Relaxed structures: amorphous Si53Ca36La11 oxynitride with 48% N

A learned potential made each cell by melting and quenching, and DFT then relaxed it at 0 K.

A cell of the glass, with its volume free (Ca16La5N27O29Si23), relaxed in r2SCAN+rVV10:
100
Lattice="11.1003 0 0 0 11.1003 0 0 0 11.1003" pbc="T T T"
Si 3.688 5.451 0.383
La 1.938 8 0.374
N 1.189 10.511 0.427
La 5.771 7.838 0.51
Ca 1.862 1.651 0.835
Si 9.655 3.508 0.794
N 3.01 3.944 0.754
O 10.508 4.913 0.907
N 5.857 1.976 1.016
O 7.894 7.625 1.105
Si 4.831 0.681 1.397
N 10.589 2.259 1.532
O 5.584 10.329 1.503
Si 9.637 0.852 1.555
N 8.164 3.815 1.585
N 3.695 6.714 1.586
O 10.789 8.4 1.557
Si 0.333 9.894 1.724
Si 7.085 2.581 2.022
O 8.088 1.17 2.166
La 9.004 6.153 2.298
O 3.758 0.922 2.554
N 10.4 10.88 2.702
Ca 3.845 3.237 2.915
O 1.497 9.811 2.978
Si 3.811 6.261 3.204
N 6.36 2.889 3.63
N 5.259 5.544 3.629
O 2.506 5.102 3.67
Ca 3.917 9.83 3.656
La 10.959 3.085 3.804
Si 0.679 10.992 3.898
N 1.458 1.366 4.056
Si 6.493 4.572 4.184
N 0.051 6.406 4.152
Ca 7.664 0.589 4.313
N 3.121 7.417 4.312
Ca 10.108 8.664 4.299
N 8.079 5.14 4.458
Si 1.763 6.394 4.479
N 7.968 7.917 4.74
O 9.454 1.819 4.907
O 5.875 9.772 5.02
O 0.191 10.229 5.231
N 3.794 2.468 5.3
Si 5.453 2.537 5.292
Si 2.563 1.24 5.441
O 3.213 10.841 5.461
Si 8.058 6.467 5.585
Si 7.226 9.119 5.646
O 5.987 4.045 5.749
Si 10.872 5.685 5.706
O 10.73 4.096 5.897
O 8.343 10.305 5.94
O 6.461 1.524 6.033
Ca 4.724 6.198 6.028
Ca 8.413 3.335 6.09
O 1.434 5.957 6.139
N 9.594 6.438 6.539
Ca 10.401 0.585 6.661
O 6.868 6.297 6.661
N 1.591 1.54 6.807
Ca 2.469 3.773 7.104
Ca 4.15 9.703 7.068
O 6.679 8.865 7.258
Ca 7.014 0.157 7.675
O 3.46 7.615 7.67
N 4.295 5.014 8.029
Ca 1.199 7.402 8.04
O 8.676 4.401 8.155
Si 9.404 5.978 8.216
N 8.776 1.473 8.4
Si 1.719 1.284 8.472
Ca 6.516 5.224 8.715
Si 7.025 8.061 8.681
O 10.888 5.775 8.814
Si 3.965 6.48 8.771
N 8.304 7 8.975
N 2.458 10.807 8.959
O 5.146 11.024 8.954
N 0.181 0.625 9.118
Si 8.421 3.012 9.081
O 5.569 7.313 9.132
N 2.224 2.66 9.292
O 6.845 3.086 9.386
N 0.424 8.752 9.594
Si 9.837 1.201 9.791
O 7.225 9.269 9.779
Si 0.946 10.314 9.816
Si 3.863 10.628 9.892
La 4.505 3.023 10.059
N 2.874 6.304 10.099
N 9.651 2.934 10.261
Ca 1.011 4.449 10.283
Ca 9.368 8.561 10.621
O 3.9 9.179 10.61
Ca 7.049 0.117 10.933
O 5.248 5.318 10.935
N 9.339 0.184 11.094
O 3.886 0.691 11.089

A cell of the glass, with its volume free (Ca16La5N27O29Si23), relaxed in r2SCAN+rVV10:
100
Lattice="11.2187 0 0 0 11.2187 0 0 0 11.2187" pbc="T T T"
O 10.055 10.939 0.032
N 0.46 7.169 0.198
O 7.695 5.281 0.511
O 5.795 10.836 0.468
Si 0.175 11.076 0.885
N 3.309 10.269 1.116
Si 5.532 2.834 1.239
N 4.224 1.749 1.477
O 6.969 2.097 1.505
Ca 8.883 3.538 1.518
Si 4.689 0.117 1.558
Ca 2.017 2.509 1.639
Si 7.801 8.697 1.644
Si 0.683 7.809 1.727
N 0.579 9.622 1.701
O 6.112 8.32 1.844
O 1.457 4.578 1.948
O 0.298 0.998 2.063
N 8.725 7.41 2.161
O 2.341 8.003 2.228
O 5.407 4.115 2.312
Ca 6.713 6.073 2.28
Si 2.214 9.711 2.312
N 7.735 9.93 2.845
N 11.205 7.163 3.14
N 5.251 10.989 3.109
O 9.435 1.855 3.201
Si 6.032 9.49 3.215
Ca 7.389 1.071 3.429
Si 9.529 6.715 3.513
Si 10.909 1.368 3.634
N 9.247 4.978 3.584
Ca 9.916 9.444 3.715
N 2.354 10.219 3.89
O 0.748 2.558 4.033
Si 5.541 4.091 4.001
La 0.667 4.879 3.957
Ca 3.792 1.179 4.21
N 5.242 8.514 4.315
N 6.958 3.238 4.413
N 5.547 5.711 4.522
O 4.202 3.382 4.618
N 11.024 0.065 4.727
La 2.818 7.928 4.652
Si 8.372 4.092 4.827
N 9.27 7.498 5.042
Si 1.384 10.802 5.212
Si 5.591 7.22 5.309
N 2.282 0.872 5.887
O 9.303 3.027 5.87
O 1.556 6.425 5.994
N 8.18 5.154 6.195
Si 8.305 6.852 6.305
O 1.295 9.467 6.273
N 6.794 7.596 6.499
N 4.317 7.173 6.588
Ca 0.739 2.555 6.775
La 4.487 4.503 6.776
Ca 10.935 7.723 6.82
N 10.988 4.809 6.996
Si 9.395 4.299 7.082
Si 3.222 0.955 7.263
O 4.381 2.142 7.396
O 2.329 4.314 7.443
Si 1.234 5.538 7.416
O 4.11 10.713 7.354
Ca 7.931 1.54 7.536
O 9.003 7.161 7.754
Si 5.6 7.405 7.753
Ca 2.852 8.529 7.852
N 2.183 1.142 8.549
N 8.751 3.613 8.485
O 8.889 10.991 8.475
O 5.714 6.021 8.618
Si 5.098 10.456 8.649
N 1.323 6.68 8.697
N 5.508 8.811 8.77
Ca 8.164 8.878 8.838
O 6.222 0.384 8.861
La 11.083 10.801 8.854
N 11.058 2.177 9.197
O 10.624 8.542 9.256
Si 1.369 1.854 9.812
Ca 4.233 1.958 9.849
Si 9.811 3.191 9.769
Ca 6.989 4.579 9.841
Si 0.791 7.836 9.876
N 1.971 9.087 9.919
O 3.999 10.775 9.903
O 2.205 2.993 10.608
O 10.343 4.436 10.715
Si 2.594 10.405 10.722
O 8.754 2.412 10.756
N 1.375 0.42 10.94
O 5.485 3.37 10.92
Ca 1.272 5.04 10.943
La 7.829 0.367 10.964
Ca 5.111 8.775 11.13
Ca 9.376 6.599 11.182
O 7.885 8.859 11.215

A cell of the glass, with its volume free (Ca15La5N27O30Si24), relaxed in r2SCAN+rVV10:
101
Lattice="11.162 0 0 0 11.162 0 0 0 11.162" pbc="T T T"
Ca 5.998 10.655 0.143
N 6.841 1.85 0.263
O 4.248 4.445 0.252
N 1.592 5.102 0.342
O 9.601 5.637 0.304
O 3.418 7.041 0.491
La 7.87 7.558 0.586
Ca 4.367 2.092 0.762
Si 3.117 5.479 0.912
Si 4.746 8.029 0.905
N 1.598 9.809 0.905
Si 3.18 10.546 1.305
O 7.747 9.73 1.394
Ca 10.54 2.07 1.465
O 7.799 4.184 1.461
N 5.906 7.132 1.74
Si 7.286 2.49 1.778
Si 9.194 5.131 1.81
N 10.679 8.422 1.844
N 4.323 9.4 1.767
O 10.418 11.038 1.818
Si 0.37 9.867 2.102
N 3.174 0.752 2.356
O 5.763 2.747 2.417
O 10.267 4.105 2.434
Ca 5.725 4.991 2.512
O 3.325 5.277 2.5
N 8.39 1.805 2.828
N 8.87 6.473 2.783
Ca 1.231 4.396 3.031
O 0.845 2.053 3.161
Si 10.276 7.478 3.239
Ca 8.63 10.698 3.289
Si 1.854 0.816 3.426
O 1.115 10.463 3.471
N 0.586 6.712 3.739
Ca 3.376 7.39 3.987
Ca 4.779 1.638 4.056
La 6.924 7.822 4.075
La 9.236 3.205 4.509
O 7.19 4.305 4.545
N 9.569 8.519 4.457
O 5.31 6.057 4.604
O 2.476 1.128 4.914
O 0.932 4.512 5.284
Si 0.867 6.172 5.321
O 6.908 9.905 5.314
Si 5.89 4.749 5.39
O 4.544 8.738 5.442
O 4.778 3.569 5.515
O 2.355 6.641 5.9
O 8.202 6.775 5.942
N 4.829 0.379 5.961
Si 9.603 7.839 5.997
Si 5.425 9.952 6.115
O 8.3 1.759 6.203
Si 3.188 0.616 6.315
N 10.807 6.62 6.453
Ca 2.72 4.149 6.585
N 9.305 4.223 7.03
N 6.449 5.098 7.018
Si 8.106 5.534 7.038
O 2.363 10.554 6.981
O 3.136 1.981 7.224
N 9.452 8.91 7.32
Ca 5.557 2.287 7.436
Ca 3.175 8.375 7.424
Ca 7.844 10.714 7.376
Si 8.959 2.489 7.537
Ca 0.196 10.532 7.508
Si 10.428 5.506 7.744
N 5.63 9.74 7.818
N 10.364 1.603 7.934
Si 5.415 5.658 8.258
O 5.215 7.246 8.284
N 8.931 6.237 8.409
N 3.963 4.835 8.465
N 7.691 2.544 8.701
Si 9.016 7.972 8.692
N 0.429 5.266 8.909
Si 5.986 8.573 8.954
Ca 2.646 1.545 9.272
N 7.577 8.387 9.422
O 1.972 8.906 9.49
Si 10.885 1.571 9.567
N 0.601 0.06 9.718
O 4.645 2.56 9.709
O 6.111 5.072 9.713
O 7.6 11.145 9.685
Si 4.669 4.153 9.835
O 10.113 8.225 9.895
Si 7.863 1.561 10.086
Ca 8.297 4.393 10.093
Si 0.913 4.339 10.177
N 0.839 2.711 10.252
Si 1.882 10.285 10.386
O 5.312 8.565 10.529
N 9.51 1.629 10.608
N 3.371 11.136 10.81
La 9.466 10.316 10.95
La 0.778 7.429 11.052

A cell of the glass, with its volume free (Ca16La5N27O29Si23), relaxed in r2SCAN+rVV10:
100
Lattice="11.0988 0 0 0 11.0988 0 0 0 11.0988" pbc="T T T"
La 3.507 8.127 0.194
Ca 5.212 1.327 0.251
Ca 10.855 2.963 0.352
Si 6.944 9.682 0.384
O 3.044 3.695 0.533
O 1.513 6.069 0.657
N 5.868 8.385 0.734
O 10.303 0.729 0.779
N 8.697 9.605 0.802
Si 9.138 5.265 1.04
N 9.928 6.969 1.043
Si 2.722 2.218 1.138
N 6.457 10.999 1.357
Si 6.306 4.064 1.482
O 6.839 2.492 1.595
N 7.561 5.215 1.694
O 1.282 2.236 1.823
Si 0.24 6.131 1.761
Si 9.42 8.413 1.816
Ca 1.35 10.927 1.825
Si 9.442 10.881 1.817
N 10.484 4.623 1.907
O 3.85 1.734 2.146
N 2.758 9.169 2.107
Si 7.03 1.02 2.518
N 10.512 9.603 2.485
O 5.196 4.443 2.623
N 8.686 0.798 2.927
Ca 2.614 4.962 2.949
O 8.398 8.069 3.034
Ca 5.188 9.793 2.974
N 1.084 6.767 3.056
Si 2.097 8.177 3.322
Ca 10.672 2.416 3.519
La 6.623 6.126 3.835
N 6.078 0.949 3.9
O 3.561 7.426 3.889
O 0.416 0.304 4.062
Si 11.046 9.832 4.152
La 4.621 2.64 4.319
O 0.878 4.205 4.446
N 1.297 8.933 4.612
Si 8.433 8.348 4.699
O 3.775 5.039 4.916
N 6.819 8.98 4.852
Ca 7.808 0.242 5.205
O 2.323 2.09 5.171
N 8.732 6.781 5.241
N 9.65 9.525 5.203
O 6.675 4.296 5.29
Ca 0.214 6.427 5.251
Si 3.743 6.628 5.323
Si 1.304 3.249 5.674
Ca 2.212 10.978 5.784
N 5.26 6.962 6.034
O 10.876 2.544 6.119
Si 5.694 8.617 6.079
O 4.434 9.641 6.29
O 8.118 2.498 6.442
O 2.508 6.785 6.368
Si 6.676 3.343 6.604
N 5.174 2.563 6.748
Si 10.067 9.956 6.887
O 1.831 3.983 6.985
Si 9.602 2.078 7.121
O 0.578 9.918 7.097
N 9.44 0.418 7.174
La 7.753 6.241 7.19
Ca 3.759 4.951 7.41
O 6.576 8.772 7.529
Ca 2.104 8.44 7.837
O 6.829 4.253 7.959
O 9.867 5.54 8.032
N 3.204 0.96 8.171
Si 4.516 2.041 8.216
N 9.318 9.034 8.154
Ca 5.106 10.373 8.449
Ca 1.368 2.562 8.558
N 9.797 2.725 8.71
Si 7.711 8.913 8.743
O 3.859 3.328 9.099
O 5.733 1.485 9.173
Si 10.136 4.397 9.167
O 1.168 7.177 9.426
O 7.743 7.385 9.358
Si 2.508 0.16 9.543
La 9.682 0.025 9.638
O 0.893 0.457 9.562
Ca 7.415 3.109 9.712
Ca 10.048 7.246 9.654
N 3.163 9.731 9.657
N 0.663 4.427 9.759
N 7.156 10.098 9.79
N 3.394 5.748 9.898
Si 1.66 5.768 10.099
Si 4.064 4.303 10.445
N 9.053 4.686 10.515
Ca 6.598 6.422 10.913
O 2.85 1.118 10.992
N 5.648 4.156 10.996

A cell of the glass, with its volume free (Ca16La4N26O29Si23), relaxed in r2SCAN+rVV10:
98
Lattice="10.931 0 0 0 10.931 0 0 0 10.931" pbc="T T T"
N 1.228 3.455 0.021
N 2 1.055 0.125
O 4.001 5.332 0.116
Si 1.776 10.266 0.115
N 5.407 7.626 0.316
O 1.002 6.715 0.405
O 8.911 6.542 0.796
Si 4.082 8.576 0.754
Ca 10.63 4.787 1.145
Si 2.046 2.447 1.324
N 3.689 2.925 1.34
N 0.817 9.816 1.417
O 9.145 3.234 1.618
Si 3.669 4.59 1.597
O 4.857 9.796 1.647
O 7.374 9.069 1.725
Si 1.843 6.781 1.824
O 3.193 7.717 1.834
La 9.616 8.577 1.946
Ca 6.774 6.491 2.019
Ca 10.321 1.182 2.316
N 2.266 5.232 2.335
Ca 4.562 1.045 2.468
N 6.592 2.507 2.485
O 4.998 5.015 2.496
Si 6.066 9.297 2.678
N 1.36 2.128 2.813
Si 8.184 3.223 2.921
N 0.884 7.664 2.965
Si 1.276 9.421 2.987
Si 5.994 3.942 3.241
N 7.489 4.749 3.385
O 5.751 7.944 3.514
O 2.649 9.75 3.742
O 6.258 10.463 3.744
O 0.047 10.188 3.813
N 8.997 2.335 4.073
O 10.66 5.422 4.102
Ca 1.334 3.914 4.215
Si 0.056 6.998 4.318
O 9.486 7.746 4.291
O 4.024 1.283 4.617
Ca 3.521 7.665 4.572
Ca 1.828 0.754 4.738
Ca 6.778 1.361 4.72
O 5.334 3.534 4.685
Ca 8.617 5.377 5.227
Ca 6.637 8.877 5.531
Si 4.402 2.501 5.578
N 1.027 7.493 5.624
Si 9.257 2.03 5.701
Ca 10.374 9.441 5.806
N 8.517 0.436 5.911
O 2.974 3.317 5.889
N 10.888 2.052 6.192
N 4.206 5.711 6.286
O 8.507 3.308 6.603
N 4.65 8.463 6.586
N 5.474 2.086 6.799
N 6.967 6.618 6.754
Si 3.081 4.657 6.912
O 1.356 10.765 6.887
Si 0.641 6.664 7.026
O 1.422 5.108 7.06
Si 5.134 6.927 7.126
N 9.876 6.407 7.221
O 8.451 8.928 7.172
Si 0.315 0.977 7.437
Si 8.361 10.701 7.429
Si 8.366 7.214 7.591
La 6.201 4.249 7.801
Ca 10.296 3.919 7.909
La 3.063 9.413 8.062
N 9.886 0.094 8.168
Si 5.713 1.124 8.205
N 6.952 10.888 8.314
O 3.478 4.061 8.367
O 1.342 7.346 8.352
O 4.302 0.447 8.676
O 0.906 1.965 8.651
N 4.917 6.549 8.769
O 6.039 2.338 9.337
N 8.251 7.246 9.283
Ca 2.295 5.604 9.647
O 0.708 10.044 9.745
Ca 3.675 2.373 9.847
Ca 10.626 7.812 9.777
O 9.247 4.648 9.868
Si 10.118 10.794 9.858
La 6.914 9.107 10.028
Si 0.682 1.988 10.315
Si 8.248 5.885 10.309
Si 5.304 6.186 10.343
O 9.213 9.612 10.532
N 6.705 5.199 10.567
N 3.104 9.32 10.561
N 10.096 1.316 10.688
Ca 7.681 2.895 10.895

A cell of the glass, with its volume free (Ca16La5N27O29Si23), relaxed in r2SCAN+rVV10:
100
Lattice="11.0122 0 0 0 11.0122 0 0 0 11.0122" pbc="T T T"
La 9.282 2.054 0.05
O 10.31 4.248 0.062
O 5.338 5.419 0.051
Si 0.38 0.069 0.185
Si 2.319 8.839 0.176
N 1.949 10.48 0.175
Si 8.895 5.049 0.385
Si 5.974 3.927 0.459
N 7.652 3.909 0.495
N 3.962 8.583 0.563
O 10.037 10.371 0.887
N 1.253 7.834 0.975
Ca 9.58 8.145 0.968
N 5.658 10.822 0.96
O 0.412 1.497 1.053
N 9.196 5.977 1.723
Si 4.716 9.629 1.659
Ca 1.249 3.471 1.751
Ca 4.445 6.58 1.771
O 5.584 3.314 1.986
N 3.115 2.064 2.064
Ca 7.781 10.895 2.155
O 8.76 1.834 2.511
Si 1.196 7.472 2.594
N 0.97 5.734 2.693
Ca 7.832 3.933 2.932
O 3.634 10.399 2.905
Si 4.244 3.034 2.994
Si 10.273 6.018 3.019
N 7.953 8.726 3.044
Ca 10.773 0.995 3.146
N 5.193 8.676 3.08
N 10.608 7.813 3.247
N 6.341 6.281 3.296
Si 3.118 0.94 3.379
N 3.954 4.654 3.498
Si 6.639 7.898 3.7
N 2.38 8.031 3.72
Si 9.334 8.741 4
Si 3.75 8.98 4.018
O 0.528 2.967 4.146
O 1.811 0.413 4.239
Si 5.348 5.323 4.23
O 9.837 10.323 4.221
N 9.638 5.073 4.282
N 4.156 1.895 4.372
Ca 2.377 5.833 4.695
O 6.349 4.167 4.819
Si 10.632 3.977 5.062
O 4.617 6.232 5.516
La 0.717 9.185 5.524
N 6.637 8.04 5.568
N 9.4 8.101 5.559
N 4.028 9.057 5.715
O 0.914 4.716 6.014
Ca 8.878 0.938 6.115
La 1.922 2.022 6.155
Ca 5.214 2.928 6.245
N 9.689 3.19 6.233
Si 5.044 7.712 6.199
La 7.947 5.298 6.264
Si 8.111 8.38 6.564
O 6.762 1.459 6.727
O 0.072 0.577 6.759
Ca 5.931 10.549 6.808
N 1.076 7.302 7.077
O 8.037 9.933 7.143
Si 0.812 5.675 7.432
O 6.334 4.434 7.711
O 4.989 7.603 7.825
N 3.312 3.001 7.883
Si 10.072 3.501 7.859
N 8.127 7.307 7.899
N 10.157 5.268 7.972
O 0.325 9.518 7.973
O 2.265 0.26 8.115
Si 0.642 0.128 8.248
O 0.594 2.941 8.224
Ca 3.567 9.369 8.335
Si 0.756 8.055 8.581
N 1.905 5.278 8.652
Ca 6.837 2.42 8.771
O 8.982 2.818 8.792
Si 2.026 3.598 8.84
Ca 4.451 4.9 8.806
Si 9.346 6.573 8.819
Ca 9.043 9.837 9.237
O 5.271 10.644 9.184
O 2.098 8.255 9.548
N 10.797 0.457 9.632
Ca 6.446 7.154 9.621
N 10.493 7.567 9.568
O 8.452 6.028 10.114
O 7.565 0.57 10.159
O 5.292 2.943 10.363
O 7.205 9.066 10.439
Si 6.358 10.49 10.438
O 2.161 3.367 10.472
La 3.491 1.36 10.632
Ca 0.92 5.864 10.762
